Relaxed structures from a DFT study of interstitial H near the interface of Al2O3 on Al0.25Ga0.75N(0001)

They can include metastable forms and reference structures, such as a clean host or a free molecule. Learned potentials proposed many of the starting structures, and made any amorphous part.

A periodic cell (Al71Ga56H5N75O79, charge -1), relaxed in r2SCAN:
286
Lattice="11.4785 0 0 -0.4415 11.47 0 -0.3357 -0.4538 23.5157" pbc="T T T"
N 3.482 0.886 0.013
N 5.569 3.176 0.039
N 8.713 2.398 0.146
N 2.521 4 0.113
N 10.938 4.795 0.102
N 7.835 5.494 0.066
N 0.793 10.09 0.062
N 0.346 1.682 0.19
N 4.702 6.289 0.205
N 6.914 8.592 0.186
N 6.526 0.162 0.312
N 1.725 7.08 0.273
N 10.031 7.844 0.325
N 3.941 9.326 0.25
N 9.105 10.923 0.324
Al 5.164 1.457 0.722
Ga 2.172 2.179 0.713
Ga 10.464 3.008 0.739
Ga 7.338 3.719 0.681
Ga 4.312 4.462 0.761
Ga 1.208 5.252 0.793
Ga 9.561 5.999 0.803
Ga 6.531 6.761 0.777
Al 3.476 7.572 0.84
Ga 0.344 8.352 0.848
Ga 2.558 10.621 0.752
Ga 10.947 11.338 0.801
Al 8.273 0.719 0.874
Ga 8.658 9.093 0.896
Al 5.656 9.834 0.855
N 5.156 1.389 2.666
N 2.136 2.165 2.69
N 10.499 2.967 2.694
N 7.382 3.723 2.682
N 4.299 4.487 2.721
N 1.222 5.301 2.748
N 6.508 6.796 2.732
N 3.381 7.556 2.727
N 5.646 9.889 2.741
N 2.536 10.664 2.714
N 10.933 11.368 2.744
N 8.225 0.68 2.752
N 9.596 6.011 2.758
N 0.378 8.304 2.789
N 8.71 9.088 2.812
Al 6.487 0.18 3.334
Al 3.426 0.928 3.327
Ga 0.348 1.696 3.345
Ga 8.718 2.472 3.348
Ga 5.623 3.19 3.313
Ga 2.53 3.972 3.334
Ga 4.736 6.28 3.346
Ga 3.854 9.361 3.342
Ga 10.932 4.743 3.373
Ga 7.816 5.499 3.353
Al 1.666 7.041 3.367
Ga 10.053 7.803 3.38
Ga 6.937 8.576 3.402
Ga 0.793 10.112 3.392
Ga 9.147 10.889 3.389
N 6.505 0.172 5.232
N 3.386 0.888 5.241
N 0.29 1.716 5.301
N 8.765 2.471 5.305
N 5.628 3.209 5.269
N 2.522 3.97 5.286
N 10.905 4.7 5.331
N 7.793 5.54 5.305
N 4.778 6.311 5.301
N 1.646 7.031 5.263
N 10.017 7.833 5.33
N 3.822 9.382 5.292
N 0.808 10.121 5.337
N 9.154 10.832 5.34
N 6.973 8.557 5.351
Ga 8.267 0.675 5.923
Ga 5.157 1.423 5.891
Ga 2.078 2.181 5.932
Al 10.485 2.952 5.944
Ga 7.398 3.729 5.914
Ga 4.301 4.501 5.881
Ga 1.2 5.252 5.94
Ga 9.586 6.02 5.921
Al 6.513 6.801 5.907
Ga 3.41 7.575 5.91
Ga 0.33 8.32 5.936
Al 8.716 9.08 5.932
Ga 5.616 9.862 5.913
Al 2.535 10.626 5.922
Ga 11.37 -0.088 5.957
N 5.142 1.437 7.833
N 4.245 4.49 7.817
N 6.518 6.803 7.791
N 8.734 9.091 7.827
N 2.551 10.597 7.82
N -0.078 -0.059 7.912
N 8.267 0.7 7.877
N 2.033 2.211 7.9
N 10.477 2.897 7.852
N 7.422 3.696 7.863
N 1.222 5.223 7.907
N 9.595 6.007 7.861
N 3.413 7.616 7.857
N 0.331 8.306 7.882
N 5.567 9.867 7.857
Ga 5.608 3.226 8.428
Al 2.537 3.957 8.445
Ga 4.742 6.295 8.409
Ga 6.481 0.188 8.499
Ga 3.382 0.917 8.506
Al 0.307 1.68 8.541
Al 8.728 2.442 8.466
Ga 10.882 4.713 8.508
Ga 7.817 5.52 8.48
Ga 1.665 7.043 8.51
Ga 10.04 7.786 8.512
Ga 6.943 8.611 8.452
Al 3.839 9.366 8.472
Ga 0.789 10.087 8.534
Ga 9.175 10.879 8.504
N 8.751 2.457 10.345
N 5.574 3.266 10.349
N 2.592 3.955 10.331
N 4.751 6.269 10.319
N 6.439 0.203 10.447
N 7.787 5.536 10.427
N 6.917 8.694 10.386
N 3.838 9.397 10.364
N 9.197 10.878 10.445
N 3.356 0.884 10.467
N 0.274 1.672 10.488
N 10.844 4.69 10.475
N 1.683 7.013 10.481
N 10.047 7.753 10.456
N 0.829 10.035 10.494
Ga 7.369 3.707 10.925
Al 4.309 4.539 10.927
Ga 1.209 5.183 10.886
Ga 2.062 2.213 11.049
Ga 6.473 6.861 10.986
Ga 3.489 7.578 11.004
Ga 8.733 9.104 11.008
Al 5.57 9.914 10.998
Ga 8.252 0.677 11.072
Ga 5.116 1.52 11.052
Al 10.426 2.922 11.06
Al 2.538 10.59 11.093
Ga -0.077 -0.194 11.192
Ga 9.516 6.007 11.189
Ga 0.331 8.243 11.151
H 8.26 0.634 12.602
O 7.321 3.355 12.734
O 4.464 4.665 12.654
O 1.134 4.955 12.707
O 5.3 9.961 12.732
O 6.569 7.369 12.753
O 3.916 7.459 12.79
O 9.074 8.966 12.826
O 4.781 1.98 12.861
O 10.387 2.969 12.88
O 2.558 10.774 12.872
O 1.862 2.377 12.971
O 8.988 6.144 13.02
O 0.263 7.854 13.044
O -0.252 10.718 12.998
Al 0.514 3.525 13.65
Al 8.134 7.677 13.568
Al 5.687 3.524 13.715
Al 5.276 8.369 13.717
Al 8.698 2.86 13.787
Al 4.164 5.985 13.827
Al 0.914 6.351 13.777
Al 4.126 10.834 13.847
Al 3.342 2.117 13.933
Al 10.586 9.164 13.965
Al 1.16 11.118 14.172
H 5.889 4.964 14.431
O 8.755 1.259 14.603
O -0.335 5.406 14.611
O 2.494 6.123 14.629
Al 9.369 5.75 14.797
O 6.996 8.634 14.764
O 5.609 0.378 14.86
O 3.176 0.604 14.934
O 4.092 3.402 14.877
O 4.188 9.387 14.855
O 9.016 4.021 15.031
O 5.068 6.979 14.997
O 9.626 7.64 14.994
O 0.509 0.785 15.088
O 6.802 2.822 15.088
O 0.768 9.614 15.117
O 9.525 10.21 15.129
Al 10.226 0.46 15.243
O 0.835 3.352 15.388
Al 7.101 1.073 15.458
O 7.595 5.962 15.656
Al 8.047 9.597 15.852
Al 6.533 7.325 16.039
Al 7.47 4.179 16.129
Al -0.078 4.77 16.327
Al 4.562 0.747 16.363
Al 2.426 6.343 16.385
Al 4.054 9.041 16.533
O 7.323 11.05 16.452
Al 0.575 1.944 16.563
Al 4.346 3.82 16.569
O 2.559 8.092 16.743
O 10.334 1.305 16.773
O 9.819 5.722 16.846
Al 1.02 9.082 16.77
O 0.816 6.147 16.87
Al 9.649 7.497 16.905
O 8.024 8.258 17.014
O 6.158 1.344 17.076
O 3.812 2.23 17.151
O 5.924 4.387 17.209
O 3.292 5.093 17.292
O 5.353 8.027 17.274
O 10.837 8.77 17.312
O 3.966 10.658 17.319
O -0.177 3.435 17.556
O 8.501 3.729 17.636
Al 9.616 2.407 17.939
Al 7.173 0.311 17.966
O 1.518 1.332 18.015
O 1.582 9.798 18.365
Al 9.081 5.254 18.536
O 8.5 1.136 18.67
Al 3.262 2.224 18.819
O 9.719 7.142 18.891
Al 5.891 4.538 19.014
Al 5.07 7.593 18.963
Al 10.277 9.207 18.975
Al 1.528 -0.092 19.098
O 5.912 10.713 19.113
O 2.112 3.594 19.225
Al 2.929 5.225 19.225
O 8.691 10.037 19.238
Al 4.093 10.569 19.215
O -0.627 10.926 19.174
Al 0.284 3.375 19.333
O 4.656 5.921 19.297
O 3.745 8.731 19.314
O 1.683 6.563 19.372
O 3.399 0.518 19.49
O 10.567 2.075 19.476
O 4.792 3.192 19.532
O 10.634 4.85 19.513
Al 1.947 8.365 19.534
Al 9.86 0.406 19.564
O 7.521 5.121 19.564
Al -0.186 6.584 19.7
Al 7.115 9.598 19.722
O 6.505 8.005 19.824
O 0.122 8.44 19.965
O 1.577 -0.349 21.024
O 6.702 1.982 21.221
O 0.54 3.528 21.22
O 3.041 5.043 21.172
O 3.989 10.534 21.21
O 9.301 0.535 21.295
O 3.398 2.204 21.428
Al 5.218 2.853 21.402
O 5.787 4.673 21.435
O 2.042 8.582 21.36
Al 3.179 0.374 21.543
O 8.919 3.764 21.467
Al 7.578 5.044 21.496
O 10.819 6.295 21.468
O 7.228 9.676 21.5
O 8.014 6.835 21.609
O 4.821 7.551 21.603
O 10.014 9.195 21.628
Al 0.467 9.513 21.626
Al 2.234 3.559 21.741
Al 10.58 4.468 21.692
Al 8.323 2.035 21.762
Al 6.621 7.99 21.756
Al 4.463 5.808 21.852
Al 3.668 8.919 21.895
Al 9.621 7.459 22.013
Al 8.741 10.397 22.018
H 0.003 1.204 22.684
H 6.215 -0.311 22.802
H 1.354 6.652 22.768

A periodic cell (Al71Ga56H5N75O79, charge -1), relaxed in r2SCAN:
286
Lattice="11.4785 0 0 -0.4415 11.47 0 -0.3357 -0.4538 23.5157" pbc="T T T"
N 3.486 0.88 0.011
N 5.573 3.167 0.054
N 2.53 3.994 0.128
N 10.945 4.781 0.119
N 7.833 5.48 0.09
N 0.799 10.082 0.051
N 0.353 1.676 0.196
N 8.719 2.387 0.151
N 4.703 6.287 0.217
N 6.911 8.588 0.2
N 6.531 0.157 0.321
N 1.736 7.074 0.289
N 10.03 7.842 0.286
N 3.949 9.327 0.268
N 9.111 10.914 0.325
Al 5.167 1.45 0.728
Ga 2.179 2.173 0.721
Ga 10.47 3 0.747
Ga 7.344 3.703 0.696
Ga 4.321 4.458 0.773
Ga 1.214 5.247 0.804
Ga 9.572 6.003 0.796
Ga 6.532 6.757 0.789
Ga 0.338 8.34 0.83
Ga 2.558 10.617 0.754
Ga 10.955 11.33 0.795
Al 8.281 0.71 0.877
Al 3.482 7.571 0.853
Ga 8.669 9.078 0.885
Al 5.664 9.831 0.871
N 5.166 1.384 2.676
N 2.151 2.162 2.7
N 10.511 2.961 2.705
N 7.394 3.716 2.696
N 4.312 4.484 2.735
N 6.517 6.79 2.745
N 3.394 7.553 2.74
N 2.548 10.662 2.72
N 10.947 11.365 2.742
N 8.236 0.675 2.757
N 1.235 5.295 2.761
N 9.609 6.008 2.758
N 0.387 8.297 2.782
N 8.723 9.082 2.809
N 5.657 9.887 2.756
Al 6.499 0.178 3.341
Al 3.439 0.924 3.336
Ga 0.363 1.691 3.35
Ga 5.634 3.186 3.324
Ga 2.544 3.969 3.345
Ga 3.864 9.358 3.35
Ga 8.733 2.466 3.353
Ga 10.945 4.74 3.377
Ga 7.831 5.494 3.357
Ga 4.747 6.276 3.359
Al 1.677 7.038 3.371
Ga 10.067 7.798 3.379
Ga 6.951 8.572 3.403
Ga 0.804 10.104 3.386
Ga 9.161 10.883 3.382
N 6.522 0.172 5.24
N 3.406 0.888 5.254
N 0.316 1.717 5.31
N 8.785 2.469 5.311
N 5.644 3.208 5.284
N 2.545 3.97 5.299
N 10.927 4.698 5.341
N 7.811 5.536 5.314
N 4.794 6.307 5.317
N 1.666 7.026 5.271
N 10.036 7.829 5.333
N 3.838 9.377 5.301
N 0.829 10.116 5.333
N 9.174 10.833 5.336
N 6.989 8.553 5.354
Ga -0.084 -0.09 5.949
Ga 8.287 0.675 5.922
Ga 5.178 1.423 5.904
Ga 2.102 2.186 5.947
Al 10.504 2.949 5.948
Ga 7.417 3.723 5.921
Ga 4.319 4.499 5.9
Ga 9.605 6.016 5.926
Al 6.531 6.798 5.911
Ga 3.427 7.571 5.924
Ga 0.352 8.318 5.934
Al 8.735 9.08 5.921
Ga 5.633 9.861 5.913
Al 2.551 10.623 5.924
Ga 1.222 5.246 5.953
N 4.274 4.49 7.843
N 6.537 6.8 7.798
N 8.756 9.098 7.811
N 2.573 10.597 7.822
N -0.041 -0.058 7.901
N 8.29 0.705 7.877
N 5.17 1.439 7.851
N 2.073 2.225 7.925
N 10.502 2.892 7.858
N 7.445 3.687 7.874
N 1.254 5.214 7.929
N 9.618 6.002 7.872
N 3.433 7.611 7.879
N 0.362 8.307 7.88
N 5.586 9.868 7.858
Ga 4.766 6.294 8.431
Ga 6.967 8.614 8.437
Ga 6.511 0.184 8.502
Ga 3.41 0.91 8.508
Al 0.343 1.68 8.534
Al 8.755 2.439 8.482
Ga 5.635 3.228 8.451
Al 2.576 3.968 8.496
Ga 10.912 4.703 8.514
Ga 7.833 5.509 8.477
Ga 1.678 7.035 8.525
Ga 10.066 7.798 8.487
Al 3.86 9.369 8.476
Ga 0.815 10.088 8.541
Ga 9.208 10.889 8.48
N 8.787 2.451 10.371
N 5.607 3.265 10.382
N 2.654 3.98 10.417
N 7.792 5.516 10.425
N 4.778 6.277 10.352
N 10.073 7.78 10.418
N 6.947 8.703 10.365
N 3.86 9.404 10.37
N 9.242 10.903 10.406
N 6.473 0.196 10.456
N 3.395 0.872 10.473
N 0.335 1.674 10.467
N 10.871 4.674 10.484
N 1.689 7 10.505
N 0.861 10.039 10.505
Ga 1.217 5.173 10.949
Ga 5.149 1.504 11.038
Ga 2.115 2.201 11.04
Ga 7.412 3.69 10.972
Al 4.396 4.557 11.004
Ga 6.516 6.877 10.986
Ga 3.493 7.59 10.98
Ga 8.765 9.133 10.962
Al 5.599 9.908 11.001
Ga 8.294 0.66 11.082
Al 10.476 2.892 11.079
Ga 9.536 6.026 11.102
Al 2.562 10.59 11.126
Ga -0.047 -0.178 11.191
Ga 0.342 8.253 11.161
H 8.323 0.572 12.606
O 6.585 7.435 12.732
O 5.309 9.944 12.737
O 7.24 3.183 12.763
O 4.736 4.755 12.77
O 1.015 4.897 12.784
O 9.008 6.48 12.841
O 3.864 7.491 12.783
O 9.033 9.191 12.783
O 4.742 1.982 12.855
O 10.566 2.629 12.89
H 9.175 4.362 12.876
O 2.587 10.793 12.916
O 1.952 2.337 12.98
O 0.24 7.889 13.038
O -0.218 10.765 13.002
Al 8.154 7.873 13.541
Al 0.585 3.328 13.636
Al 8.84 2.897 13.697
Al 5.678 3.355 13.666
Al 5.294 8.328 13.701
Al 3.98 6.045 13.801
Al 0.751 6.348 13.806
Al 4.154 10.773 13.862
Al 3.372 2.101 13.999
Al 10.543 9.267 13.96
Al 1.139 11.165 14.22
Al 9.175 5.444 14.275
O 8.664 1.328 14.598
O 2.376 6.145 14.618
O 10.901 5.592 14.663
O 5.564 0.433 14.844
O 4.133 3.499 14.85
O 6.935 8.64 14.764
O 5.114 6.774 14.908
O 9.562 7.882 14.887
O 4.22 9.322 14.874
O 3.13 0.638 15.014
O 0.467 0.875 15.071
O 9.476 10.319 15.142
Al 10.166 0.556 15.236
O 6.667 2.985 15.164
O 9.111 3.871 15.19
O 0.713 9.673 15.164
O 0.729 3.434 15.38
O 7.608 5.852 15.362
Al 7.06 1.146 15.458
Al 8.024 9.596 15.85
Al 6.547 7.232 15.961
Al 7.568 4.183 16.23
Al -0.328 4.816 16.319
Al 4.538 0.751 16.387
Al 2.319 6.308 16.399
O 7.261 11.042 16.435
Al 0.517 2.013 16.575
Al 4.388 3.868 16.585
Al 9.627 7.492 16.627
Al 4.016 9.011 16.562
O 2.504 8.066 16.725
O 10.285 1.362 16.775
O 0.706 6.121 16.837
Al 0.953 9.06 16.794
O 7.992 8.154 16.946
O 6.152 1.366 17.076
O 3.819 2.275 17.132
O 9.694 5.81 17.081
O 5.953 4.515 17.23
O 5.326 7.936 17.201
O 3.273 5.107 17.28
O 3.966 10.652 17.306
O 10.782 8.645 17.356
O -0.238 3.476 17.581
O 8.467 3.759 17.768
Al 7.166 0.307 17.957
O 1.491 1.348 17.999
Al 9.591 2.434 17.99
O 1.572 9.8 18.342
O 8.486 1.129 18.674
Al 9.058 5.363 18.71
Al 3.242 2.235 18.802
Al 5.075 7.579 18.92
Al 10.198 9.077 19.04
Al 1.48 -0.1 19.076
Al 5.886 4.564 19.055
O 5.89 10.729 19.112
O 2.098 3.599 19.218
Al 2.921 5.223 19.236
O 3.753 8.732 19.247
O 8.642 10.023 19.202
Al 4.079 10.575 19.21
O -0.659 10.858 19.157
Al 0.27 3.374 19.35
O 4.637 5.926 19.317
O 9.669 7.192 19.308
O 1.688 6.565 19.361
Al 9.849 0.367 19.544
O 3.39 0.528 19.464
O 10.574 2.046 19.487
O 4.785 3.203 19.519
Al 1.964 8.373 19.526
O 10.64 4.853 19.613
O 7.484 5.154 19.648
Al 7.08 9.612 19.741
Al -0.152 6.591 19.806
O 6.483 8.013 19.812
O 0.176 8.457 19.993
O 1.572 -0.344 21.005
O 6.702 1.989 21.226
O 0.547 3.485 21.241
O 3.023 5.04 21.182
O 3.983 10.533 21.193
O 9.287 0.518 21.284
O 3.405 2.202 21.429
Al 5.214 2.849 21.411
O 2.078 8.587 21.357
Al 3.172 0.374 21.532
O 8.919 3.762 21.491
O 5.759 4.661 21.463
O 7.217 9.669 21.513
Al 7.557 5.03 21.559
O -0.566 6.282 21.572
O 4.818 7.553 21.615
O 10.009 9.199 21.598
Al 0.479 9.509 21.607
Al 10.598 4.457 21.703
O 7.985 6.818 21.653
Al 8.328 2.027 21.763
Al 2.235 3.548 21.759
Al 6.614 7.98 21.765
Al 4.446 5.811 21.862
Al 9.623 7.441 21.937
Al 3.683 8.926 21.919
Al 8.74 10.388 22.02
H 0.014 1.207 22.69
H 6.221 -0.318 22.811
H 1.356 6.634 22.785

A periodic cell (Al71Ga56H5N75O79, charge -1), relaxed in r2SCAN:
286
Lattice="11.4785 0 0 -0.4415 11.47 0 -0.3357 -0.4538 23.5157" pbc="T T T"
N 3.486 0.863 0.031
N 5.572 3.158 0.068
N 2.537 3.987 0.145
N 10.946 4.788 0.065
N 7.834 5.481 0.068
N 0.786 10.072 0.063
N 0.354 1.669 0.195
N 8.72 2.389 0.157
N 4.699 6.277 0.229
N 6.908 8.579 0.179
N 3.934 9.308 0.245
N 6.528 0.15 0.318
N 1.724 7.069 0.277
N 10.017 7.835 0.337
N 9.099 10.912 0.329
Al 5.167 1.441 0.736
Ga 2.177 2.165 0.724
Ga 10.478 3.01 0.722
Ga 7.347 3.71 0.686
Ga 4.321 4.449 0.784
Ga 1.203 5.237 0.782
Ga 9.57 5.975 0.781
Ga 6.537 6.747 0.776
Al 3.473 7.559 0.848
Ga 0.337 8.334 0.844
Al 5.652 9.821 0.848
Ga 2.552 10.602 0.755
Ga 10.945 11.329 0.794
Al 8.275 0.714 0.878
Ga 8.65 9.083 0.898
N 5.167 1.378 2.68
N 2.149 2.155 2.702
N 10.514 2.961 2.69
N 7.395 3.715 2.691
N 4.314 4.478 2.741
N 1.234 5.293 2.748
N 6.52 6.789 2.736
N 3.391 7.549 2.735
N 5.653 9.882 2.739
N 2.545 10.655 2.72
N 10.942 11.362 2.742
N 8.234 0.674 2.758
N 9.61 5.999 2.751
N 0.387 8.295 2.789
N 8.716 9.083 2.817
Al 6.499 0.171 3.337
Al 3.438 0.919 3.333
Ga 0.359 1.69 3.342
Ga 8.736 2.467 3.343
Ga 5.638 3.18 3.32
Ga 2.541 3.966 3.334
Ga 7.832 5.492 3.348
Ga 4.75 6.274 3.347
Ga 3.864 9.354 3.342
Ga 10.947 4.736 3.367
Al 1.676 7.032 3.365
Ga 10.062 7.792 3.367
Ga 6.944 8.569 3.399
Ga 0.801 10.104 3.387
Ga 9.159 10.884 3.384
N 6.525 0.169 5.238
N 3.406 0.887 5.251
N 0.313 1.713 5.305
N 8.789 2.466 5.306
N 5.65 3.203 5.279
N 2.546 3.966 5.29
N 10.932 4.695 5.332
N 7.816 5.535 5.307
N 4.8 6.307 5.305
N 1.67 7.026 5.264
N 10.038 7.83 5.323
N 3.843 9.379 5.293
N 0.828 10.12 5.335
N 9.175 10.833 5.338
N 6.991 8.554 5.351
Ga 8.29 0.673 5.921
Ga 5.179 1.419 5.896
Ga 2.098 2.182 5.937
Al 10.508 2.948 5.94
Ga 7.422 3.722 5.91
Ga 4.323 4.498 5.879
Ga 1.227 5.246 5.939
Ga 9.613 6.017 5.91
Al 6.535 6.797 5.902
Ga 3.434 7.572 5.906
Ga 0.353 8.318 5.922
Al 8.739 9.08 5.916
Ga 5.636 9.859 5.91
Al 2.554 10.622 5.918
Ga -0.087 -0.089 5.955
N 5.168 1.438 7.846
N 4.28 4.491 7.82
N 6.546 6.802 7.789
N 8.766 9.097 7.809
N 2.581 10.599 7.817
N -0.049 -0.055 7.915
N 8.297 0.7 7.882
N 2.062 2.221 7.917
N 10.506 2.897 7.851
N 7.451 3.689 7.865
N 1.268 5.22 7.913
N 9.636 6.007 7.853
N 3.45 7.618 7.857
N 0.369 8.311 7.867
N 5.596 9.87 7.857
Ga 5.635 3.23 8.427
Ga 4.77 6.293 8.409
Ga 6.981 8.615 8.43
Ga 6.514 0.188 8.498
Ga 3.401 0.916 8.501
Al 0.334 1.685 8.545
Al 8.762 2.44 8.468
Al 2.586 3.962 8.469
Ga 10.928 4.709 8.493
Ga 7.855 5.516 8.452
Ga 1.7 7.049 8.495
Ga 10.077 7.798 8.483
Al 3.869 9.37 8.468
Ga 0.82 10.091 8.526
Ga 9.205 10.877 8.504
N 4.789 6.272 10.33
N 8.79 2.46 10.356
N 5.608 3.267 10.36
N 2.673 3.97 10.376
N 7.84 5.531 10.398
N 10.099 7.778 10.417
N 6.964 8.699 10.36
N 3.875 9.407 10.365
N 9.229 10.878 10.449
N 6.474 0.204 10.457
N 3.371 0.888 10.466
N 0.3 1.685 10.499
N 10.913 4.686 10.46
N 1.732 7.027 10.462
N 0.871 10.049 10.485
Ga 7.41 3.713 10.898
Ga 1.268 5.202 10.881
Ga 6.532 6.863 10.933
Ga 5.129 1.508 11.012
Al 4.395 4.558 10.986
Ga 3.528 7.593 10.996
Ga 8.774 9.098 11.016
Al 5.618 9.903 10.982
Ga 8.293 0.675 11.083
Ga 2.085 2.228 11.059
Al 10.462 2.939 11.075
Ga 9.595 6.022 11.105
Ga 0.378 8.257 11.127
Al 2.57 10.597 11.104
Ga -0.042 -0.189 11.188
H 8.315 0.637 12.618
O 7.283 3.336 12.715
O 1.26 5.006 12.707
O 6.631 7.344 12.691
O 5.37 9.906 12.718
O 4.704 2.005 12.824
O 4.756 4.754 12.751
O 3.951 7.472 12.798
O 9.091 8.939 12.834
O 10.374 3.046 12.91
O 9.18 6.178 12.905
O 2.619 10.784 12.891
O 1.835 2.417 12.974
O 0.35 7.894 13.005
O -0.203 10.728 12.983
Al 5.651 3.358 13.609
Al 8.159 7.605 13.55
Al 0.524 3.622 13.693
Al 5.41 8.3 13.711
Al 8.691 2.975 13.775
Al 4.087 6.041 13.836
Al 0.916 6.392 13.769
Al 4.187 10.709 13.815
Al 3.282 2.135 13.955
Al 10.624 9.176 13.964
Al 1.148 11.176 14.197
O -0.28 5.259 14.523
O 8.69 1.409 14.65
Al 9.491 5.818 14.687
O 2.486 6.2 14.661
O 6.974 8.665 14.736
O 5.54 0.386 14.81
O 4.065 3.502 14.817
H 7.88 6.509 14.811
O 4.264 9.273 14.846
O 5.299 6.696 14.931
O 3.088 0.674 14.98
O 8.68 4.249 14.95
O 9.979 7.68 14.953
O 0.45 0.834 15.074
O 6.613 2.915 15.076
O 0.81 9.681 15.138
O 9.505 10.282 15.057
Al 10.17 0.529 15.25
Al 7.021 1.122 15.44
O 0.898 3.363 15.433
Al 8.035 9.655 15.77
Al 6.676 7.281 16.116
Al 4.483 0.739 16.349
Al 7.318 4.13 16.298
Al -0.082 4.778 16.351
Al 2.363 6.393 16.423
O 7.296 11.093 16.396
Al 4.077 9.046 16.543
Al 0.559 1.952 16.59
Al 4.161 3.78 16.565
O 9.791 5.721 16.615
O 10.303 1.345 16.787
O 0.716 6.259 16.781
Al 9.821 7.517 16.805
O 2.565 8.126 16.754
Al 1.051 9.156 16.788
O 8.178 8.294 16.86
O 6.098 1.325 17.04
O 7.301 5.867 16.973
O 3.694 2.187 17.141
O 5.374 8.035 17.225
O 5.723 4.087 17.258
O 3.168 5.088 17.28
O -0.6 8.838 17.33
O 3.925 10.656 17.292
O -0.189 3.457 17.577
O 8.472 3.695 17.617
Al 7.144 0.314 17.938
Al 9.608 2.439 17.988
O 1.448 1.331 18.066
Al 8.613 5.477 18.205
O 1.588 9.821 18.408
O 8.465 1.13 18.664
O 9.69 7.01 18.744
Al 3.279 2.209 18.865
Al 5.068 7.553 18.912
Al 5.799 4.479 19.004
Al 10.268 9.247 18.959
Al 1.503 -0.084 19.147
O 5.878 10.705 19.078
O 2.128 3.571 19.247
O 8.659 10.018 19.211
Al 4.055 10.538 19.213
O -0.652 10.934 19.217
Al 2.874 5.225 19.257
O 4.605 5.888 19.256
O 1.653 6.561 19.322
O 3.736 8.694 19.282
Al 0.312 3.314 19.368
O 3.382 0.502 19.499
O 10.54 2.058 19.492
Al 1.913 8.343 19.526
Al 9.821 0.406 19.571
O 4.769 3.122 19.589
O 7.407 5.066 19.577
O 10.806 4.781 19.667
Al -0.25 6.52 19.68
Al 7.08 9.602 19.72
O 6.482 7.998 19.797
O 0.063 8.403 19.934
O 1.565 -0.368 21.049
O 3.002 5.036 21.194
O 3.967 10.496 21.199
O 9.27 0.516 21.297
O 6.691 1.943 21.259
O 0.558 3.359 21.292
O 2.011 8.557 21.343
Al 5.214 2.821 21.446
O 3.399 2.168 21.469
O 8.906 3.745 21.462
O 5.748 4.642 21.476
Al 7.559 5.011 21.461
O 10.8 6.323 21.479
O 7.205 9.66 21.494
Al 3.172 0.347 21.567
Al 10.606 4.446 21.579
O 7.993 6.817 21.589
O 4.804 7.519 21.598
O 9.99 9.186 21.633
Al 0.437 9.488 21.627
Al 6.603 7.966 21.742
Al 8.319 2.032 21.772
Al 2.234 3.518 21.776
Al 4.44 5.78 21.88
Al 3.645 8.883 21.888
Al 9.595 7.447 22.025
Al 8.717 10.383 22.024
H 0.028 1.213 22.688
H 6.219 -0.311 22.807
H 1.347 6.641 22.771
